Relaxed structures from a DFT study of the aqueous cleavage of the Si-O bond of Si(OH)3-OSiH3 (a cluster model of SiO2) by water (helped by HF); 3 further explicit waters

They can include metastable forms and fragments. Learned potentials proposed many of the starting structures.

The reactants' complex (1 F, 15 H, 8 O and 2 Si atoms, singlet), relaxed in B3LYP-D4 in a continuum of water:
26
pbc="F F F"
O 0.641 1.028 0.779
Si -0.865 0.93 0.128
O -0.833 0.142 -1.301
O -1.835 0.223 1.234
O -1.448 2.419 -0.144
Si -2.418 3.39 -1.053
O 2.115 -1.926 -0.247
F -0.09 -2.363 -1.071
O 1.376 -1.333 2.165
O 2.686 0.567 -1.018
O -1.091 -2.405 1.4
H 1.4 0.995 0.15
H -0.569 -0.817 -1.288
H -1.671 -0.738 1.399
H -2.305 4.768 -0.523
H -1.979 3.359 -2.47
H -3.825 2.931 -0.963
H 2.395 -1.038 -0.614
H 1.138 -2.149 -0.666
H 1.139 -0.414 1.911
H 1.925 -1.751 0.743
H 0.515 -1.806 2.137
H 2.498 0.8 -1.942
H 3.589 0.884 -0.85
H -1.677 -3.138 1.64
H -0.811 -2.558 0.463

The products' complex (1 F, 15 H, 8 O and 2 Si atoms, singlet), relaxed in B3LYP-D4 in a continuum of water:
26
pbc="F F F"
O 3.48 -1.562 0.734
Si 2.019 -0.833 0.767
O 2.318 0.621 1.436
O 1.371 -0.663 -0.744
O -1.295 -0.471 -1.054
Si -2.194 -1.304 -2.18
O -0.511 2.207 -0.897
F 1.604 1.754 -1.922
O -1.413 -0.423 1.703
O -0.049 1.948 1.769
O 0.978 -1.759 1.615
H 3.568 -2.416 0.284
H 1.533 1.194 1.618
H 1.619 0.144 -1.251
H -1.718 -1.003 -3.553
H -2.102 -2.765 -1.941
H -3.588 -0.842 -2.008
H 0.685 1.994 -1.482
H -0.984 1.351 -1.015
H 0.065 -1.396 1.733
H -1.61 -0.456 0.739
H -0.357 2.258 0.081
H -0.23 2.602 2.461
H -0.659 1.188 1.93
H -2.216 -0.717 2.159
H -0.318 -0.65 -0.983

An intermediate (1 F, 15 H, 8 O and 2 Si atoms, singlet), relaxed in B3LYP-D4 in a continuum of water:
26
pbc="F F F"
O -0.539 0.417 -1.786
Si -0.095 -0.817 -0.748
O 1.135 -1.853 -1.142
O -0.49 -0.61 0.866
O -1.346 -1.884 -1.137
Si -1.527 -3.405 -1.711
O 1.41 0.508 -0.312
F 1.127 2.492 3.002
O -1.069 2.948 -0.724
O 2.603 0.425 2.039
O -0.825 1.932 1.768
H -1.301 0.183 -2.337
H 2.035 -1.5 -1.099
H -1.235 -1.167 1.141
H -2.98 -3.689 -1.8
H -0.93 -3.55 -3.064
H -0.9 -4.405 -0.809
H 2.396 -0.374 2.549
H 1.169 1.444 -0.4
H 1.856 0.423 0.588
H -0.377 3.556 -1.028
H 0.252 2.269 2.44
H -0.897 2.104 -1.201
H 2.136 1.155 2.505
H -0.886 2.417 0.9
H -0.723 0.981 1.503

An intermediate (1 F, 15 H, 8 O and 2 Si atoms, singlet), relaxed in B3LYP-D4 in a continuum of water:
26
pbc="F F F"
O 0.35 -2.08 1.697
Si -0.129 -0.907 0.606
O -1.203 0.321 1.045
O 0.394 -0.959 -1.014
O 1.251 0.091 1.026
Si 2.674 -0.291 1.75
O 0.026 1.377 -2.139
F -2.948 -1.277 -1.736
O 1.215 2.539 -0.208
O -2.377 1.36 -1.287
O -1.57 -1.912 0.091
H -0.153 -2.906 1.68
H -0.757 1.066 1.474
H -0.074 -1.598 -1.571
H 3.573 0.881 1.583
H 2.514 -0.546 3.204
H 3.324 -1.472 1.127
H 0.254 0.436 -1.832
H -0.98 1.459 -1.895
H 2.124 2.831 -0.377
H 0.529 1.966 -1.456
H 1.295 1.698 0.313
H -2.73 0.505 -1.621
H -2.102 1.126 -0.369
H -2.328 -1.568 -0.91
H -2.172 -2.138 0.817

An intermediate (1 F, 15 H, 8 O and 2 Si atoms, singlet), relaxed in B3LYP-D4 in a continuum of water:
26
pbc="F F F"
O 0.549 -2.061 1.695
Si -0.146 -1.121 0.519
O -1.09 0.168 1
O 0.341 -1.222 -1.058
O 1.441 0.035 0.864
Si 2.733 -0.284 1.899
O -0.396 1.955 -2.41
F -2.857 -1.787 -1.808
O 1.461 2.169 -0.488
O -2.65 1 -1.186
O -1.516 -2.141 0.182
H 0.149 -2.93 1.842
H -0.625 0.933 1.369
H 1.177 -0.792 -1.282
H 3.645 0.871 1.728
H 2.27 -0.351 3.299
H 3.418 -1.528 1.496
H -0.613 2.788 -2.854
H -1.251 1.632 -2.023
H 1.461 0.924 0.322
H 0.755 2.129 -1.194
H 1.236 2.934 0.065
H -2.873 0.131 -1.572
H -2.198 0.766 -0.345
H -2.29 -1.954 -0.981
H -2.131 -2.264 0.921
